Relaxed structures from a DFT study of pyrrole adsorbed on hydroxylated monoclinic HfO2(-111), with 2.3 terminal OH and 2.3 bridging OH per nm²

They can include metastable forms and reference structures, such as a clean host or a free molecule. Learned potentials proposed many of the starting structures, and made any amorphous part.

A slab (C4H17Hf36NO78), relaxed in r2SCAN+rVV10 with the first 45 atoms held:
136
Lattice="11.8704 0 0 -4.9449 11.0328 0 0 0 32" pbc="T T F"
H 5.751 0.775 5.004
H 0.148 4.439 5
H 6.411 8.122 5.001
O 6.536 0.742 5.556
O 0.933 4.409 5.553
O 7.196 8.091 5.554
H 7.313 2.317 5.789
H 1.708 5.995 5.787
H -3.897 9.674 5.787
O 7.827 3.063 6.194
O 2.221 6.74 6.193
O -3.384 10.418 6.194
O 10.59 0.437 6.717
O 4.985 4.115 6.717
O -0.62 7.793 6.717
O 4.18 0.523 6.891
O -1.425 4.201 6.891
O 4.84 7.878 6.891
O 1.743 1.992 7.309
Hf 9.5 2.307 7.263
O 8.008 5.67 7.308
Hf 3.895 5.984 7.263
O 2.403 9.348 7.307
Hf -1.71 9.662 7.263
Hf 6.26 0.164 7.485
O 8.253 0.694 7.528
Hf 3.756 2.563 7.468
Hf 0.655 3.841 7.484
O 2.648 4.372 7.528
Hf -1.849 6.241 7.467
Hf 6.92 7.519 7.484
O -2.957 8.05 7.527
Hf 4.416 9.918 7.467
Hf 0.508 0.409 7.787
Hf 6.774 4.087 7.787
Hf 1.168 7.764 7.787
O 5.817 2.115 8.188
O 0.213 5.793 8.187
O 6.478 9.47 8.187
O -0.555 2.245 8.378
O 5.71 5.923 8.378
O 0.104 9.6 8.378
O 8.502 3.201 8.729
O 2.897 6.879 8.728
O -2.708 10.556 8.728
O 3.699 2.765 9.435
O -1.906 6.439 9.434
O 4.357 10.121 9.433
O 6.614 0.146 9.786
O 1.007 3.829 9.794
O 7.273 7.5 9.786
O 0.204 0.304 9.941
O 6.47 3.975 9.938
O 0.868 7.653 9.938
Hf 5.493 1.976 10.295
Hf -0.113 5.653 10.295
Hf 6.151 9.334 10.294
Hf 5.996 5.953 10.542
Hf 0.393 9.63 10.546
O 4.228 0.412 10.621
Hf -0.272 2.282 10.574
O -1.382 4.091 10.621
O 4.884 7.768 10.614
O 9.625 1.679 10.681
O 4.017 5.359 10.673
O -1.584 9.036 10.671
Hf -2.7 10.851 10.747
Hf 8.515 3.49 10.757
Hf 2.907 7.173 10.751
Hf 8.36 0.116 10.986
Hf 2.756 3.796 10.986
Hf -2.849 7.477 10.98
O 1.772 1.797 11.35
O 8.034 5.465 11.356
O 2.431 9.147 11.357
O 7.237 1.948 11.505
O 1.628 5.63 11.52
O -3.975 9.312 11.493
O 4.554 3.006 11.845
O -1.043 6.686 11.844
O 5.208 10.359 11.844
O -0.284 2.546 12.608
O 5.975 6.208 12.571
O 0.38 9.878 12.579
O 8.811 3.504 12.941
O 3.201 7.198 12.922
O -2.401 10.869 12.914
O 2.435 3.662 13.085
O -3.186 7.357 13.06
O 3.083 11.008 13.083
Hf 1.468 1.671 13.492
Hf 7.727 5.354 13.495
Hf 2.134 9.035 13.515
O 5.603 1.387 13.742
O 6.257 8.74 13.74
Hf 7.599 1.919 13.808
Hf 4.5 3.202 13.807
O 0.008 5.07 13.818
Hf 1.993 5.604 13.8
Hf -1.107 6.904 13.801
Hf -3.62 9.279 13.8
Hf 5.156 10.564 13.807
O 0.244 0.084 13.996
O 6.509 3.765 14.009
Hf 5.009 7.144 14.037
O 0.916 7.448 14.021
Hf -0.598 10.821 14.035
Hf -1.28 3.488 14.127
O 9.671 1.538 14.413
O 4.055 5.243 14.421
O -1.547 8.925 14.418
O -2.345 5.379 14.464
O 3.272 1.656 14.563
O 3.925 9.015 14.578
O 0.503 2.674 15.083
O 6.686 6.386 15.093
O 1.078 10.066 15.102
H 1.053 3.389 15.474
H 7.209 7.136 15.485
H 1.594 10.819 15.499
O 7.314 1.324 15.741
O 7.969 8.675 15.73
O 1.758 5.038 15.79
H 8.126 1.24 16.248
H -3.093 8.615 16.247
H 2.6 4.997 16.253
H 0.227 4.866 16.709
H -1.163 2.713 16.781
C -1.588 3.704 16.838
N -0.768 4.81 16.97
H 8.119 3.47 17.192
C 8.991 4.107 17.175
C -1.516 5.881 17.329
H -1.059 6.852 17.449
C 9.037 5.477 17.475
H 8.206 6.11 17.74

A slab (C4H17Hf36NO78), relaxed in r2SCAN+rVV10 with the first 45 atoms held:
136
Lattice="11.8704 0 0 -4.9449 11.0328 0 0 0 32" pbc="T T F"
H 5.751 0.775 5.004
H 0.148 4.439 5
H 6.411 8.122 5.001
O 6.536 0.742 5.556
O 0.933 4.409 5.553
O 7.196 8.091 5.554
H 7.313 2.317 5.789
H 1.708 5.995 5.787
H -3.897 9.674 5.787
O 7.827 3.063 6.194
O 2.221 6.74 6.193
O -3.384 10.418 6.194
O 10.59 0.437 6.717
O 4.985 4.115 6.717
O -0.62 7.793 6.717
O 4.18 0.523 6.891
O -1.425 4.201 6.891
O 4.84 7.878 6.891
O 1.743 1.992 7.309
Hf 9.5 2.307 7.263
O 8.008 5.67 7.308
Hf 3.895 5.984 7.263
O 2.403 9.348 7.307
Hf -1.71 9.662 7.263
Hf 6.26 0.164 7.485
O 8.253 0.694 7.528
Hf 3.756 2.563 7.468
Hf 0.655 3.841 7.484
O 2.648 4.372 7.528
Hf -1.849 6.241 7.467
Hf 6.92 7.519 7.484
O -2.957 8.05 7.527
Hf 4.416 9.918 7.467
Hf 0.508 0.409 7.787
Hf 6.774 4.087 7.787
Hf 1.168 7.764 7.787
O 5.817 2.115 8.188
O 0.213 5.793 8.187
O 6.478 9.47 8.187
O -0.555 2.245 8.378
O 5.71 5.923 8.378
O 0.104 9.6 8.378
O 8.502 3.201 8.729
O 2.897 6.879 8.728
O -2.708 10.556 8.728
O 3.697 2.769 9.434
O -1.905 6.451 9.442
O 4.362 10.12 9.433
O 6.613 0.147 9.781
O 1.005 3.832 9.792
O 7.28 7.502 9.796
O 0.206 0.297 9.939
O 6.469 3.978 9.938
O 0.865 7.653 9.942
Hf 5.489 1.976 10.295
Hf -0.127 5.665 10.316
Hf 6.158 9.329 10.297
Hf -0.267 2.278 10.54
Hf 5.999 5.957 10.545
Hf 0.392 9.632 10.544
O 4.223 0.413 10.612
O -1.384 4.09 10.621
O 4.886 7.769 10.612
O 9.626 1.681 10.672
O 4.017 5.359 10.673
Hf 2.909 7.173 10.747
O -1.581 9.035 10.685
Hf 8.508 3.493 10.75
Hf -2.698 10.847 10.752
Hf 8.363 0.119 10.977
Hf 2.754 3.795 10.984
Hf -2.835 7.467 11.016
O 2.434 9.151 11.348
O 1.772 1.795 11.351
O 8.031 5.47 11.361
O 7.23 1.946 11.497
O 1.631 5.63 11.517
O -3.968 9.302 11.512
O 4.546 3.007 11.848
O 5.213 10.362 11.844
O -1.059 6.669 11.89
O -0.272 2.536 12.57
O 5.972 6.206 12.577
O 0.391 9.911 12.57
O 8.789 3.501 12.905
O 3.209 7.207 12.912
O -2.41 10.895 12.92
O 2.419 3.659 13.088
O -3.187 7.327 13.117
O 3.091 11.018 13.076
Hf 1.473 1.679 13.506
Hf 7.725 5.351 13.506
Hf 2.136 9.044 13.494
O 5.591 1.399 13.739
O 6.25 8.747 13.734
Hf 7.585 1.925 13.796
Hf 4.489 3.213 13.812
O -0.005 5.07 13.792
Hf 1.988 5.617 13.776
Hf -3.62 9.285 13.814
Hf 5.155 10.566 13.807
Hf -1.124 6.891 13.905
O 0.239 0.098 14.002
Hf -1.269 3.458 14.018
O 6.499 3.771 14.012
Hf 5.008 7.149 14.039
O 0.914 7.462 13.979
Hf -0.601 10.826 14.032
O 9.663 1.569 14.408
O 4.033 5.248 14.417
O -1.546 8.944 14.375
O -2.366 5.281 14.547
O 3.261 1.669 14.578
O 3.92 9.021 14.574
O 0.409 2.703 15.104
O 6.681 6.391 15.1
O 1.1 10.09 15.082
H 0.921 3.44 15.508
H 7.197 7.148 15.492
H 1.613 10.85 15.476
O 7.307 1.333 15.728
O 7.96 8.695 15.726
O 1.666 5.12 15.762
H 8.102 1.283 16.265
H 2.451 5.102 16.316
H 0.187 6.022 16.284
H -3.149 8.59 16.309
N -0.554 6.71 16.517
H 0.731 8.426 16.597
H -2.186 5.401 17.033
C -0.149 7.954 16.997
C -1.705 6.344 17.22
C -1.068 8.397 17.899
C -2.057 7.373 18.042
H -1.049 9.351 18.403
H -2.933 7.402 18.672

A slab (C4H17Hf36NO78), relaxed in r2SCAN+rVV10 with the first 45 atoms held:
136
Lattice="11.8704 0 0 -4.9449 11.0328 0 0 0 32" pbc="T T F"
H 5.751 0.775 5.004
H 0.148 4.439 5
H 6.411 8.122 5.001
O 6.536 0.742 5.556
O 0.933 4.409 5.553
O 7.196 8.091 5.554
H 7.313 2.317 5.789
H 1.708 5.995 5.787
H -3.897 9.674 5.787
O 7.827 3.063 6.194
O 2.221 6.74 6.193
O -3.384 10.418 6.194
O 10.59 0.437 6.717
O 4.985 4.115 6.717
O -0.62 7.793 6.717
O 4.18 0.523 6.891
O -1.425 4.201 6.891
O 4.84 7.878 6.891
O 1.743 1.992 7.309
Hf 9.5 2.307 7.263
O 8.008 5.67 7.308
Hf 3.895 5.984 7.263
O 2.403 9.348 7.307
Hf -1.71 9.662 7.263
Hf 6.26 0.164 7.485
O 8.253 0.694 7.528
Hf 3.756 2.563 7.468
Hf 0.655 3.841 7.484
O 2.648 4.372 7.528
Hf -1.849 6.241 7.467
Hf 6.92 7.519 7.484
O -2.957 8.05 7.527
Hf 4.416 9.918 7.467
Hf 0.508 0.409 7.787
Hf 6.774 4.087 7.787
Hf 1.168 7.764 7.787
O 5.817 2.115 8.188
O 0.213 5.793 8.187
O 6.478 9.47 8.187
O -0.555 2.245 8.378
O 5.71 5.923 8.378
O 0.104 9.6 8.378
O 8.502 3.201 8.729
O 2.897 6.879 8.728
O -2.708 10.556 8.728
O 3.698 2.761 9.434
O -1.909 6.44 9.432
O 4.359 10.12 9.436
O 6.611 0.148 9.793
O 1.008 3.823 9.786
O 7.273 7.504 9.788
O 0.206 0.296 9.938
O 6.47 3.975 9.937
O 0.864 7.66 9.941
Hf 5.493 1.975 10.295
Hf -0.112 5.653 10.291
Hf 6.151 9.332 10.294
Hf -0.269 2.274 10.542
Hf 5.996 5.952 10.546
O 4.224 0.413 10.62
O -1.38 4.088 10.616
O 4.887 7.769 10.621
Hf 0.388 9.637 10.582
O 9.624 1.679 10.674
O 4.02 5.361 10.673
Hf 2.903 7.177 10.749
O -1.587 9.033 10.683
Hf 8.511 3.491 10.751
Hf -2.691 10.848 10.754
Hf 8.359 0.118 10.988
Hf 2.757 3.8 10.979
Hf -2.851 7.467 10.981
O 1.771 1.788 11.355
O 8.033 5.465 11.354
O 2.429 9.153 11.356
O 7.233 1.95 11.511
O 1.63 5.635 11.494
O -3.973 9.306 11.512
O 4.56 3.009 11.844
O -1.058 6.678 11.835
O 5.217 10.361 11.847
O -0.285 2.526 12.571
O 5.985 6.204 12.578
O 0.373 9.899 12.616
O 8.804 3.519 12.924
O 3.199 7.197 12.916
O -2.396 10.87 12.944
O 2.42 3.677 13.061
O -3.195 7.319 13.076
O 3.094 11.019 13.084
Hf 1.465 1.677 13.497
Hf 7.737 5.353 13.511
Hf 2.118 9.037 13.506
O -0.006 5.056 13.732
O 5.601 1.394 13.803
Hf 7.595 1.922 13.816
Hf 4.496 3.228 13.803
Hf 1.985 5.602 13.798
Hf -1.108 6.877 13.795
O 6.267 8.745 13.756
Hf -3.604 9.274 13.775
Hf 5.159 10.56 13.808
O 0.252 0.082 14.028
Hf -1.258 3.463 14.032
O 6.515 3.771 14.015
Hf 5.002 7.147 14.03
O 0.904 7.437 14.006
Hf -0.612 10.858 14.146
O 9.678 1.563 14.41
O 4.056 5.251 14.414
O -1.551 8.867 14.374
O 3.252 1.712 14.495
O -2.341 5.338 14.577
O 3.931 9.015 14.564
O 0.417 2.711 15.098
O 6.679 6.39 15.104
O 1.145 10.046 15.098
H 0.943 3.47 15.476
H 7.182 7.142 15.501
H 1.663 10.78 15.511
O 1.703 4.986 15.725
O 7.375 1.336 15.759
O -3.854 8.734 15.765
H -3.018 8.449 16.149
H 8.21 1.292 16.233
H 2.509 4.926 16.245
H -0.907 9.74 16.634
H -3.324 10.443 16.664
C -1.224 10.764 16.759
N 2.38 0.047 16.902
C 4.448 0.835 17.198
H 5.525 0.914 17.217
C 2.257 1.308 17.374
H 1.287 1.762 17.487
C 3.524 1.828 17.57
H 3.75 2.818 17.933

A slab (C4H17Hf36NO78), relaxed in r2SCAN+rVV10 with the first 45 atoms held:
136
Lattice="11.8704 0 0 -4.9449 11.0328 0 0 0 32" pbc="T T F"
H 5.751 0.775 5.004
H 0.148 4.439 5
H 6.411 8.122 5.001
O 6.536 0.742 5.556
O 0.933 4.409 5.553
O 7.196 8.091 5.554
H 7.313 2.317 5.789
H 1.708 5.995 5.787
H -3.897 9.674 5.787
O 7.827 3.063 6.194
O 2.221 6.74 6.193
O -3.384 10.418 6.194
O 10.59 0.437 6.717
O 4.985 4.115 6.717
O -0.62 7.793 6.717
O 4.18 0.523 6.891
O -1.425 4.201 6.891
O 4.84 7.878 6.891
O 1.743 1.992 7.309
Hf 9.5 2.307 7.263
O 8.008 5.67 7.308
Hf 3.895 5.984 7.263
O 2.403 9.348 7.307
Hf -1.71 9.662 7.263
Hf 6.26 0.164 7.485
O 8.253 0.694 7.528
Hf 3.756 2.563 7.468
Hf 0.655 3.841 7.484
O 2.648 4.372 7.528
Hf -1.849 6.241 7.467
Hf 6.92 7.519 7.484
O -2.957 8.05 7.527
Hf 4.416 9.918 7.467
Hf 0.508 0.409 7.787
Hf 6.774 4.087 7.787
Hf 1.168 7.764 7.787
O 5.817 2.115 8.188
O 0.213 5.793 8.187
O 6.478 9.47 8.187
O -0.555 2.245 8.378
O 5.71 5.923 8.378
O 0.104 9.6 8.378
O 8.502 3.201 8.729
O 2.897 6.879 8.728
O -2.708 10.556 8.728
O 3.702 2.765 9.434
O -1.908 6.446 9.433
O 4.36 10.128 9.442
O 6.62 0.147 9.795
O 1.007 3.825 9.781
O 7.27 7.51 9.792
O 0.205 0.298 9.942
O 6.472 3.975 9.94
O 0.864 7.655 9.938
Hf 5.498 1.974 10.298
Hf -0.117 5.653 10.294
Hf 6.138 9.343 10.316
Hf -0.267 2.277 10.544
Hf 5.999 5.955 10.54
Hf 0.394 9.634 10.545
O 4.225 0.413 10.612
O -1.382 4.091 10.612
O 4.881 7.768 10.622
O 9.63 1.68 10.686
O 4.021 5.359 10.671
Hf 2.902 7.171 10.75
O -1.588 9.036 10.674
Hf -2.696 10.851 10.747
Hf 8.512 3.492 10.753
Hf 8.375 0.111 11.016
Hf 2.757 3.796 10.978
Hf -2.852 7.472 10.983
O 1.774 1.795 11.348
O 8.037 5.473 11.351
O 2.426 9.148 11.361
O 7.242 1.947 11.512
O 1.625 5.623 11.497
O -3.974 9.308 11.517
O 4.552 3.007 11.845
O -1.059 6.685 11.848
O 5.206 10.347 11.89
O -0.268 2.556 12.57
O 5.993 6.213 12.57
O 0.366 9.885 12.577
O 8.8 3.54 12.92
O 3.183 7.178 12.904
O -2.397 10.884 12.912
O 2.43 3.663 13.077
O -3.187 7.337 13.088
O 3.078 11.005 13.116
Hf 1.475 1.688 13.496
Hf 7.738 5.356 13.507
Hf 2.12 9.028 13.506
O 5.59 1.392 13.737
O -0.014 5.077 13.739
Hf 7.591 1.929 13.815
Hf 4.495 3.211 13.807
Hf 1.98 5.603 13.796
Hf -1.116 6.891 13.811
O 6.261 8.747 13.792
Hf -3.617 9.294 13.776
Hf 5.14 10.567 13.904
O 0.253 0.107 13.982
Hf -1.262 3.472 14.03
O 6.505 3.775 14.003
Hf 4.996 7.135 14.017
O 0.894 7.449 14.011
Hf -0.597 10.827 14.04
O 9.665 1.588 14.372
O 4.057 5.246 14.408
O -1.571 8.926 14.416
O 3.898 8.958 14.544
O 3.26 1.665 14.575
O -2.344 5.347 14.577
O 0.438 2.734 15.084
O 6.674 6.381 15.104
O 1.075 10.068 15.1
H 0.951 3.493 15.478
H 7.186 7.118 15.509
H 1.594 10.821 15.495
O 7.307 1.337 15.727
O 1.701 5.01 15.728
O -3.937 8.802 15.763
H 8.069 1.239 16.31
H 2.495 4.96 16.266
H -3.151 8.784 16.316
H 6.474 9.719 16.284
N 5.706 10.376 16.52
H -0.017 1.12 16.596
C 10.999 0.605 17
H 4.143 8.989 17.044
C 4.579 9.955 17.229
C 10.064 1.002 17.908
C 4.181 10.963 18.055
H 10.039 1.954 18.415
H 3.308 10.949 18.688

A slab (C4H17Hf36NO78), relaxed in r2SCAN+rVV10 with the first 45 atoms held:
136
Lattice="11.8704 0 0 -4.9449 11.0328 0 0 0 32" pbc="T T F"
H 5.751 0.775 5.004
H 0.148 4.439 5
H 6.411 8.122 5.001
O 6.536 0.742 5.556
O 0.933 4.409 5.553
O 7.196 8.091 5.554
H 7.313 2.317 5.789
H 1.708 5.995 5.787
H -3.897 9.674 5.787
O 7.827 3.063 6.194
O 2.221 6.74 6.193
O -3.384 10.418 6.194
O 10.59 0.437 6.717
O 4.985 4.115 6.717
O -0.62 7.793 6.717
O 4.18 0.523 6.891
O -1.425 4.201 6.891
O 4.84 7.878 6.891
O 1.743 1.992 7.309
Hf 9.5 2.307 7.263
O 8.008 5.67 7.308
Hf 3.895 5.984 7.263
O 2.403 9.348 7.307
Hf -1.71 9.662 7.263
Hf 6.26 0.164 7.485
O 8.253 0.694 7.528
Hf 3.756 2.563 7.468
Hf 0.655 3.841 7.484
O 2.648 4.372 7.528
Hf -1.849 6.241 7.467
Hf 6.92 7.519 7.484
O -2.957 8.05 7.527
Hf 4.416 9.918 7.467
Hf 0.508 0.409 7.787
Hf 6.774 4.087 7.787
Hf 1.168 7.764 7.787
O 5.817 2.115 8.188
O 0.213 5.793 8.187
O 6.478 9.47 8.187
O -0.555 2.245 8.378
O 5.71 5.923 8.378
O 0.104 9.6 8.378
O 8.502 3.201 8.729
O 2.897 6.879 8.728
O -2.708 10.556 8.728
O 3.702 2.776 9.443
O -1.904 6.443 9.432
O 4.358 10.121 9.433
O 6.61 0.153 9.79
O 1.015 3.825 9.795
O 7.273 7.503 9.782
O 0.206 0.3 9.938
O 6.47 3.976 9.942
O 0.866 7.653 9.938
Hf 5.48 1.987 10.316
Hf -0.109 5.652 10.296
Hf 6.15 9.331 10.293
Hf -0.264 2.279 10.544
Hf 5.998 5.954 10.544
Hf 0.393 9.634 10.542
O 4.221 0.414 10.617
O -1.38 4.092 10.612
O 4.884 7.769 10.613
O 9.625 1.682 10.675
Hf 8.513 3.494 10.749
O 4.025 5.358 10.688
O -1.585 9.038 10.673
Hf 2.906 7.172 10.75
Hf -2.7 10.85 10.751
Hf 8.359 0.119 10.981
Hf 2.769 3.789 11.014
Hf -2.848 7.475 10.978
O 8.037 5.474 11.35
O 1.772 1.794 11.361
O 2.428 9.151 11.351
O 7.237 1.95 11.511
O 1.637 5.627 11.508
O -3.979 9.302 11.502
O -1.056 6.689 11.84
O 5.21 10.361 11.845
O 4.545 2.991 11.895
O -0.281 2.534 12.572
O 5.996 6.231 12.573
O 0.385 9.902 12.573
O 8.814 3.531 12.913
O 3.195 7.217 12.918
O -2.415 10.863 12.909
O 2.423 3.655 13.117
O -3.177 7.339 13.079
O 3.082 11.012 13.08
Hf 1.465 1.676 13.51
Hf 7.739 5.363 13.496
Hf 2.129 9.041 13.508
O -0.022 5.074 13.712
O 6.255 8.751 13.747
O 5.597 1.396 13.799
Hf 7.592 1.929 13.787
Hf 1.978 5.613 13.799
Hf -1.115 6.889 13.804
Hf -3.623 9.283 13.796
Hf 5.153 10.568 13.807
Hf 4.484 3.212 13.904
O 0.24 0.092 14.012
Hf -1.257 3.471 14.029
O 6.519 3.78 13.961
Hf 4.999 7.148 14.026
O 0.894 7.459 13.992
Hf -0.607 10.818 14.032
O 9.668 1.568 14.392
O 4.053 5.271 14.401
O -1.551 8.925 14.412
O 3.237 1.617 14.565
O -2.348 5.343 14.581
O 3.921 9.024 14.577
O 0.415 2.724 15.099
O 6.689 6.402 15.107
O 1.075 10.065 15.104
H 0.923 3.495 15.474
H 7.216 7.171 15.464
H 1.6 10.81 15.494
O 7.357 1.343 15.73
O 1.654 5.044 15.71
O 7.968 8.677 15.731
H 8.178 1.271 16.224
H -3.095 8.627 16.249
H 2.444 4.916 16.252
H 5.073 1.911 16.55
H 6.82 3.961 16.537
C 4.864 2.925 16.848
C 5.806 3.934 16.89
C 3.685 3.43 17.472
N 5.242 5.009 17.493
H 5.681 5.912 17.542
H 2.76 2.898 17.627
C 3.949 4.724 17.855
H 3.336 5.456 18.355
